Relaxed structures from a DFT study of a Si dangling bond (backed by two Si and one O) near the interface of Al-doped HfO2/SiO2 on Si(001)

They can include metastable forms and reference structures, such as a clean host or a free molecule. Learned potentials proposed many of the starting structures, and made any amorphous part.

A periodic cell (Al8H7Hf60O260Si244, charge -1), relaxed in HSE06:
579
Lattice="10.8885 10.8885 0 -10.8885 10.8885 0 1.0586 -0.7859 38.2747" pbc="T T T"
O -7.894 13.684 0.143
O 2.995 13.683 0.143
Si -1.475 9.181 0.295
Si -1.476 20.07 0.295
Si -8.907 12.439 0.412
Si 1.982 12.439 0.412
Si -0.919 4.24 0.485
Si 1.235 6.485 0.542
Si -0.919 15.129 0.484
Si 1.235 17.373 0.542
Si -3.619 6.918 0.565
Si -4.414 11.643 0.582
Si 6.475 11.643 0.582
Si -3.619 17.807 0.564
Si -6.064 9.926 0.664
Si 4.825 9.926 0.663
Si -6.771 14.729 0.672
Si 4.117 14.729 0.672
Si 0.248 2.602 1.684
Si 0.117 8.126 1.747
Si -2.553 10.765 1.707
Si 8.336 10.765 1.707
Si 0.247 13.49 1.683
Si 0.117 19.015 1.747
Si -5.185 8.116 1.841
Si 5.703 8.116 1.84
Si -7.88 10.846 1.802
Si 3.008 10.845 1.801
Si -2.463 5.36 1.854
Si 2.886 5.416 1.855
Si -5.23 13.462 1.861
Si 5.659 13.462 1.86
Si -2.464 16.248 1.853
Si 2.886 16.305 1.855
Si -1.154 1.265 3.034
Si -1.154 12.153 3.034
Si -3.853 3.983 3.143
Si -9.325 9.466 3.061
Si 1.564 9.466 3.061
Si -3.853 14.872 3.142
Si 1.553 3.971 3.159
Si -6.603 6.774 3.152
Si -1.16 6.764 3.21
Si 4.286 6.774 3.152
Si -3.816 9.427 3.217
Si 7.072 9.427 3.216
Si 1.552 14.859 3.157
Si -1.161 17.652 3.209
Si -6.612 12.184 3.264
Si 4.277 12.182 3.263
Si -10.68 10.822 4.441
Si 0.209 10.821 4.44
Si -2.478 2.629 4.469
Si -5.232 5.373 4.478
Si 0.213 5.364 4.51
Si -7.976 8.129 4.484
Si 2.912 8.128 4.483
Si -5.215 10.8 4.543
Si 5.673 10.799 4.542
Si -2.479 13.517 4.469
Si -5.232 16.262 4.478
Si 0.212 16.252 4.508
Si -2.503 8.084 4.59
Si -7.978 13.554 4.564
Si 2.909 13.553 4.561
Si -2.503 18.972 4.589
Si 1.579 6.738 5.843
Si 1.577 17.627 5.842
Si 1.541 1.283 5.867
Si -1.155 4.007 5.86
Si 4.3 4.035 5.861
Si -3.893 6.717 5.891
Si 6.995 6.717 5.891
Si -6.612 9.459 5.878
Si -1.122 9.473 5.857
Si 4.278 9.457 5.877
Si -3.852 12.188 5.853
Si 1.541 12.171 5.866
Si 7.037 12.186 5.852
Si -1.157 14.896 5.859
Si 4.299 14.921 5.857
Si -1.123 20.361 5.856
Si 0.2 2.655 7.231
Si -2.518 5.36 7.237
Si 2.945 5.395 7.207
Si -5.257 8.092 7.236
Si 0.214 8.093 7.206
Si 5.631 8.09 7.238
Si -7.971 10.826 7.235
Si -2.498 10.827 7.2
Si 2.916 10.823 7.233
Si 8.393 10.828 7.201
Si 0.197 13.543 7.229
Si -5.23 13.55 7.205
Si 5.659 13.551 7.2
Si -2.52 16.248 7.238
Si 2.945 16.283 7.201
Si 0.215 18.983 7.206
Si -1.163 1.287 8.577
Si -3.888 4.004 8.583
Si 1.588 4.032 8.556
Si -6.615 6.734 8.59
Si -1.15 6.747 8.582
Si 4.276 6.733 8.597
Si 1.551 9.447 8.576
Si -9.34 9.452 8.575
Si -3.874 9.485 8.554
Si 7.017 9.481 8.552
Si -6.593 12.202 8.578
Si -1.167 12.178 8.577
Si 4.297 12.199 8.572
Si -3.89 14.896 8.588
Si 1.585 14.923 8.551
Si -1.153 17.639 8.58
Si 0.185 -0.078 9.935
Si -2.53 2.634 9.925
Si 2.929 2.677 9.936
Si -5.246 5.376 9.934
Si 0.241 5.391 9.926
Si 5.635 5.368 9.946
Si -7.979 8.105 9.925
Si -2.528 8.131 9.921
Si 2.902 8.094 9.932
Si 8.36 8.131 9.927
Si -5.217 10.845 9.935
Si 0.178 10.804 9.928
Si 5.674 10.843 9.932
Si -2.542 13.514 9.93
Si 2.93 13.566 9.925
Si 0.241 16.283 9.922
Si -1.127 3.985 11.21
Si -6.617 9.481 11.235
Si 4.28 9.468 11.229
Si 1.553 12.175 11.237
Si -1.141 14.884 11.201
Si 1.555 1.288 11.252
Si 4.289 4.018 11.329
Si 1.577 6.749 11.339
Si -3.905 6.779 11.258
Si 6.982 6.777 11.26
Si -1.199 9.487 11.328
Si 9.692 9.49 11.329
Si 7.03 12.184 11.344
Si 4.292 14.91 11.309
Si 1.571 17.658 11.325
Si -3.879 12.192 11.358
Si -2.469 5.397 12.485
Si -2.478 16.282 12.499
Si 0.192 2.632 12.603
Si -5.3 8.136 12.618
Si 5.58 8.122 12.629
Si 2.946 10.841 12.573
Si -7.919 10.871 12.591
Si 0.163 13.5 12.581
Si 2.936 5.373 12.7
Si 0.175 8.127 12.66
Si -5.263 13.536 12.714
Si 5.663 13.563 12.682
Si 2.965 16.301 12.669
Si 0.185 19.033 12.671
Si -2.55 10.82 12.762
Si 8.356 10.83 12.772
Si 1.635 3.893 13.944
Si -3.831 4.134 13.9
Si -1.187 6.714 13.947
Si -9.306 9.54 13.947
Si 1.575 9.51 13.949
Si 1.549 14.883 13.863
Si -3.852 15.013 13.898
Si -1.198 17.624 13.944
Si 4.29 12.167 13.996
Si -1.137 1.326 14.102
Si 4.293 6.742 14.087
Si -6.584 6.766 14.086
Si -3.998 9.463 14.067
Si 6.908 9.45 14.057
Si -1.164 12.21 14.098
Si -6.7 12.252 14.069
Si 0.039 5.088 15.142
Si -2.998 7.635 15.123
Si 7.879 7.625 15.135
Si -4.66 5.91 15.193
Si 6.218 5.898 15.201
Si 2.736 13.404 15.217
Si -0.007 16.013 15.17
Si 0.615 0.284 15.343
Si -2.292 3.04 15.265
Si -7.857 8.337 15.328
Si 3.034 8.313 15.336
Si 0.58 11.142 15.317
Si -2.313 13.933 15.267
Si 5.261 10.53 15.409
Si -5.663 10.581 15.39
Si 2.837 2.631 15.595
O -1.119 4.08 15.714
O 1.639 12.304 15.749
O -1.128 14.966 15.722
O 1.645 1.428 15.805
O -6.742 9.417 15.82
O 4.146 9.406 15.82
H 3.347 14.065 16.396
O 0.781 5.658 16.471
H -2.649 7.951 16.527
H 8.238 7.957 16.532
O 0.799 16.527 16.483
O 2.264 7.793 16.686
O -3.093 13.567 16.655
O 7.801 13.575 16.652
O 2.265 18.676 16.672
O -4.768 5.442 16.766
O 6.139 5.449 16.779
O 11.123 10.431 16.762
O 0.249 10.455 16.767
O -5.195 11.16 16.836
O 5.686 11.16 16.842
Si 1.17 6.867 17.435
Si 1.18 17.757 17.436
O -1.206 1.416 17.834
O -0.184 7.662 17.811
O -1.192 12.326 17.837
O -0.183 18.533 17.809
Si -0.389 10.979 18.142
Si 10.503 10.968 18.137
Si -2.611 13.035 18.097
Si 8.281 13.04 18.095
O 4.031 5.176 18.232
O 4.035 16.031 18.233
Si -5.306 5.594 18.263
Si 5.578 5.607 18.267
Si -4.9 11.002 18.413
Si 5.995 11.004 18.424
O -4.377 9.512 18.721
O 6.548 9.525 18.72
O -1.371 9.824 18.687
O 9.53 9.812 18.703
O -3.691 12.036 18.707
O 7.175 12.07 18.709
O 1.752 6.295 18.826
O -5.179 7.093 18.827
O 5.713 7.113 18.818
O 1.774 17.193 18.824
O -2.612 7.585 18.976
O 8.284 7.575 18.979
Si -1.145 8.245 18.953
Si -1.136 19.121 18.959
O -2.356 3.285 19.222
O -2.376 14.173 19.222
O 0.659 0.421 19.346
O -4.552 15.545 19.319
O 6.347 15.525 19.303
Si 2.902 5.308 19.361
Si -4.087 8.112 19.432
Si 6.812 8.116 19.43
O 0.658 11.306 19.352
O 4.783 11.338 19.428
O -6.1 11.354 19.428
Si 2.911 16.196 19.368
O 2.273 3.848 19.713
O 2.264 14.74 19.709
Si -3.332 4.108 20.201
Si -3.342 15.001 20.205
O -0.461 8.086 20.41
O -0.448 18.95 20.412
O 3.55 5.928 20.715
O 3.564 16.809 20.718
O -2.414 5.319 20.802
O -2.411 16.203 20.805
Si 0.245 0.762 20.871
Si 0.245 11.649 20.877
O -4.149 8.179 21.047
O 6.745 8.183 21.044
O -1.382 11.877 20.961
O 9.506 11.879 20.96
Si 2.245 3.107 21.142
Si 2.244 13.996 21.139
O 0.939 2.145 21.342
O -4.065 11.106 21.326
O 6.823 11.108 21.322
O 0.938 13.035 21.342
Hf -6.055 11.613 21.386
Hf 4.833 11.61 21.389
O 3.558 13.148 21.441
O -3.987 14.149 21.443
O 6.908 14.147 21.439
O -7.332 13.149 21.462
O 0.612 10.414 21.86
Si -2.602 11.353 21.854
Si 8.286 11.353 21.852
O 0.61 21.299 21.851
Si -1.817 5.687 22.243
O 1.879 7.912 22.2
Hf -0.031 8.587 22.217
O -7.065 10.186 22.211
O 3.821 10.187 22.213
Si -1.813 16.574 22.244
O 1.885 18.798 22.2
Hf -0.027 19.474 22.215
O 2.072 4.29 22.272
O 2.077 15.176 22.271
O -0.266 5.439 22.531
Hf 2.955 6.329 22.517
Al -3.301 8.482 22.487
Al 7.59 8.481 22.488
O -2.077 9.868 22.515
O 8.811 9.868 22.513
O -0.262 16.325 22.53
Hf 2.96 17.217 22.52
O -1.95 7.302 22.645
O -1.947 18.19 22.645
O -2.779 12.224 23.235
O 8.106 12.222 23.234
O -2.738 4.809 23.285
O -2.735 15.697 23.286
O -5.603 12.43 23.403
O 5.28 12.433 23.398
Hf -4.103 13.842 23.398
Hf 6.786 13.844 23.396
O -6.717 7.559 23.508
O 4.168 7.561 23.507
Al 0.821 4.455 23.57
Al 0.823 15.341 23.571
Hf -8.001 9.344 23.653
Hf 2.883 9.344 23.655
O -3.959 8.887 24.075
O 6.93 8.886 24.074
O 0.763 8.785 24.247
O 0.765 19.672 24.244
O 1.867 5.773 24.281
O -5.755 14.721 24.341
O 5.134 14.722 24.34
O 1.87 16.66 24.28
O -0.506 3.76 24.603
O -0.504 14.649 24.604
O 2.009 3.188 24.677
Hf -2.369 10.599 24.678
Hf 8.519 10.599 24.677
O -8.209 11.253 24.672
O 2.68 11.255 24.673
O -0.607 11.474 24.681
O 10.282 11.474 24.678
O 2.009 14.077 24.676
Hf -7.042 13.034 24.771
Hf 3.846 13.035 24.776
Hf -5.352 7.848 25.237
Hf 5.534 7.847 25.235
Hf -2.158 5.04 25.252
O -3.971 6.124 25.304
O 6.917 6.124 25.303
Hf -2.158 15.929 25.253
O -6.946 9.208 25.431
O 3.94 9.207 25.432
O -3.37 14.257 25.382
O 7.518 14.256 25.381
Hf 0.324 2.079 25.459
Hf 0.323 12.968 25.46
O -0.719 6.272 25.803
O -0.718 17.16 25.803
O 4.29 6.202 25.924
O -3.31 11.688 25.897
O 7.579 11.687 25.896
O 4.291 17.09 25.925
Hf 0.126 8.123 26.027
O -1.612 9.27 26.033
O 9.277 9.27 26.032
Hf 0.127 19.011 26.026
Hf 2.466 5.158 26.082
Hf 2.467 16.046 26.083
Hf 5.7 4.687 26.156
Hf 5.701 15.575 26.155
O -6.442 12.134 26.472
O 4.449 12.132 26.474
O 3.855 3.717 26.639
O 3.856 14.603 26.636
Hf -7.906 10.63 26.719
Hf 2.982 10.63 26.72
O 1.607 1.436 26.866
O 1.61 12.327 26.866
O 1.525 6.748 27.016
O -4.633 8.437 27.021
O 6.253 8.437 27.019
O 1.526 17.637 27.015
O 1.431 9.285 27.124
O 1.432 20.173 27.122
O -0.809 2.196 27.186
O 0.953 4.236 27.156
Hf -2.823 13.097 27.201
O -0.809 13.085 27.188
Hf 8.065 13.096 27.2
O 0.955 15.124 27.157
O -2.227 4.601 27.357
O -2.227 15.49 27.358
O -4.637 14.086 27.597
O 6.251 14.086 27.596
O -4.791 5.802 27.92
O 6.098 5.803 27.92
O -0.874 7.655 27.887
O -0.873 18.544 27.886
Hf -0.484 5.625 28.005
Hf -2.163 9.247 28.045
Hf 8.727 9.247 28.044
Hf -0.483 16.514 28.005
O -7.068 9.04 28.234
O 3.82 9.041 28.235
Hf -6.461 13.228 28.338
Hf 4.428 13.227 28.339
O -2.949 11.21 28.355
O 7.94 11.21 28.355
Hf 0.977 2.574 28.513
Hf 0.978 13.462 28.514
O -7.794 11.609 28.617
O 3.093 11.609 28.619
Hf -5.285 7.637 28.737
Hf 5.602 7.637 28.735
Hf 2.027 7.938 28.662
Hf 2.027 18.827 28.662
O 3.604 6.573 29.028
O 3.604 17.461 29.029
O 2.773 3.353 29.121
O -0.674 9.987 29.075
O 10.215 9.987 29.074
O 2.774 14.242 29.12
Hf -3.793 4.662 29.203
Hf -3.793 15.551 29.203
O -3.254 8.216 29.338
O 7.635 8.216 29.337
O -2.941 13.666 29.441
O 7.948 13.665 29.44
O -0.067 4.051 29.485
O -5.469 11.78 29.509
O 5.419 11.779 29.509
O -0.066 14.94 29.485
O 0.765 6.536 29.609
O 0.766 17.424 29.609
O 5.209 3.849 29.832
O -1.977 5.728 29.772
O 5.21 14.737 29.833
O -1.976 16.617 29.772
Hf -7.038 10.283 29.937
Hf 3.85 10.283 29.938
O -9.021 9.434 30.138
O 1.867 9.434 30.139
Hf -3.489 11.911 30.101
Hf 7.4 11.911 30.1
Hf 3.594 4.982 30.231
Hf 3.595 15.871 30.232
O 0.838 1.493 30.313
O 0.838 12.382 30.314
O -4.436 6.281 30.454
O 6.453 6.281 30.454
O -5.837 8.645 30.488
O 5.052 8.645 30.487
Al -2.808 7.065 30.74
Al 8.081 7.065 30.739
Hf 0.064 10.451 30.773
Hf 10.953 10.451 30.773
Hf 0.041 5.319 31.051
Hf 0.041 16.208 31.051
O -1.975 11.045 31.162
O 8.913 11.044 31.162
O 1.968 4.819 31.463
O 1.969 15.707 31.463
O 4.04 6.112 31.823
O -7.07 10.782 31.827
O 3.819 10.782 31.827
O -4.33 11.164 31.847
O 6.558 11.165 31.847
O 4.04 17 31.824
Al 1.222 2.184 31.929
Al 1.222 13.072 31.93
O -1.412 6.602 32.036
O -3.401 8.221 32.005
O 7.488 8.222 32.004
O -1.412 17.49 32.035
O -0.784 9.143 32.238
O 10.105 9.143 32.238
Hf -5.45 7.589 32.27
Hf 5.439 7.589 32.27
O -0.008 3.447 32.379
O -0.008 14.335 32.379
O 0.93 7.035 32.536
O 0.93 17.923 32.536
O 0.578 0.646 32.649
O 0.578 11.534 32.65
O 2.765 2.458 32.654
Si -5.739 10.865 32.693
Si 5.15 10.865 32.693
O 2.765 13.347 32.655
Hf -2.92 9.992 32.766
Hf 7.969 9.992 32.766
Si -0.505 7.68 32.905
Si -0.505 18.568 32.905
O -4.61 6.027 33.225
O 6.279 6.027 33.224
O -3.598 14.322 33.164
O 7.291 14.322 33.164
Hf 2.554 6.003 33.264
O -5.208 9.445 33.26
O 5.682 9.444 33.259
Hf 2.554 16.892 33.264
O -7.36 7.975 33.375
O 3.529 7.975 33.374
O -5.772 12.247 33.501
O 5.117 12.247 33.501
O 4.7 3.899 33.553
O -1.718 12.302 33.623
O 9.17 12.303 33.623
O 4.7 14.788 33.553
Si 3.948 2.464 33.731
Si 3.949 13.352 33.732
Si -4.691 15.426 33.771
Si 6.198 15.426 33.772
Si 0.07 3.704 34.046
Si 0.069 14.593 34.047
Si -0.196 0.927 34.054
Si -0.196 11.816 34.054
O 1.065 4.907 34.223
Si -2.585 13.601 34.233
Si 8.304 13.601 34.233
O 1.064 15.795 34.224
O -0.774 7.964 34.498
O -0.775 18.852 34.497
O -1.46 3.841 34.585
O -1.46 14.73 34.585
O 0.533 2.242 34.659
Si -7.676 8.835 34.728
Si 3.213 8.834 34.728
O -7.388 10.421 34.686
O -3.27 10.413 34.69
O 3.501 10.421 34.685
O 7.619 10.413 34.69
O 0.533 13.13 34.659
O 3.472 5.844 35.013
O 1.628 8.618 34.982
O -0.218 10.521 34.992
O 10.671 10.522 34.992
O 3.472 16.733 35.014
O 1.627 19.506 34.983
O 3.511 2.088 35.256
O -4.266 4.564 35.315
O 3.511 12.976 35.256
O -4.267 15.453 35.314
Si 0.131 8.986 35.441
O -3.385 12.927 35.447
O 7.503 12.927 35.447
Si 0.131 19.874 35.441
Si -3.802 11.4 35.861
Si 7.087 11.4 35.861
Si -6.997 11.506 35.864
Si 3.892 11.506 35.864
O -6.853 8.197 35.955
O 4.035 8.197 35.955
O -5.409 11.345 36.158
O 5.48 11.345 36.159
Si 3.907 6.62 36.34
Si 3.907 17.509 36.34
Si -4.505 4.945 36.843
Si 6.383 4.945 36.843
O -5.568 6.146 36.945
O 5.319 6.145 36.946
O -0.025 8.875 37.03
O -0.026 19.764 37.03
O -7.966 11.126 37.118
O 2.923 11.126 37.117
O -3.04 11.103 37.253
O 7.849 11.103 37.253
H -0.515 2.903 37.544
O -3.125 5.423 37.49
O 2.814 6.489 37.501
H -5.289 8.823 37.524
H 5.601 8.822 37.523
H -0.515 13.793 37.543
O -3.125 16.313 37.488
O 2.815 17.377 37.502
O -5.035 14.525 37.592
O 5.852 14.525 37.592
O 1.253 4.564 38.267
O -1.502 7.228 38.264
O 1.253 15.453 38.267
O -1.502 18.117 38.264
